Computed properties of LiCu2VSe4 (P-42m)

This crystal was built from AgCu2VSe4 (P-42m; itself a constructed crystal) by replacing Ag by Li.

How was it computed?
Our DFT code relaxed the cell in HSE06, with our DFT code's soft PAW datasets, plane waves to 420 eV, Gaussian smearing of 0.02 eV. A copy was also relaxed with r2SCAN (our DFT code), r2SCAN+SOC (our DFT code) and the hybrid HISS+SOC (our DFT code).

Computing times, on virtual CPUs of a shared AMD EPYC server
Method | k-points | One run
HSE06 (our DFT code) | 4×4×4 | 95 s on 2 CPUs
r2SCAN (our DFT code) | 4×4×4 | 47 s on 1 CPU
r2SCAN+SOC (our DFT code) | 4×4×4 | 1.7 min on 1 CPU
mBEEF (VASP) | 4×4×4 | not given
HISS+SOC (our DFT code) | 3×3×3 | 3.5 min on 8 CPUs
One run is the wall time to compute the 8-atom cell from scratch, at fixed geometry with those k-points, plus any analysis of its bands, orbitals and charges, which differs between methods. Semilocal runs correct the energies, forces and stresses of HISS+SOC (our DFT code) for a coarse k-mesh, and a single run's time leaves them out.

HISS is a doubly range-separated hybrid on PBE, with exact exchange only at middle range.

What does the calculation predict?
Property | HSE06 | r2SCAN | r2SCAN+SOC | HISS+SOC
Band gap (eV) | 1.63 | 0.89 | 0.89 | 1.96
Formation energy (eV/atom) | −0.777 | −0.758 | −0.756 | n/a
Volume per atom (Å³) | 24.71 | 23.83 | 23.83 | 24.74
Bulk modulus (GPa) | n/a | n/a | n/a | 21
Harmonic-mean electron mass (m_e) | n/a | n/a | n/a | 2.318
Shear modulus (GPa) | n/a | n/a | n/a | 11
Highest TO phonon at Γ (cm⁻¹) | 409 | 413 | n/a | 420

In HSE06 the gap is indirect. Local-orbital BLYP in the program SIESTA disagrees on the volume per atom, giving 27.07 Å³.

What is known of its stability?
At 0 K, HSE06 finds no imaginary vibration at the zone centre.

Where are the atoms?
The crystal is tetragonal (P-42m). Its primitive cell in POSCAR format:
LiCu2VSe4
1.0
5.6273 0 0
0 5.6273 0
0 0 6.2426
V Cu Se Li
1 2 4 1
Direct
0 0 0.5
0.5 0 0.5
0 0.5 0.5
0.2335 0.2335 0.2819
0.2335 0.7665 0.7181
0.7665 0.7665 0.2819
0.7665 0.2335 0.7181
0 0 0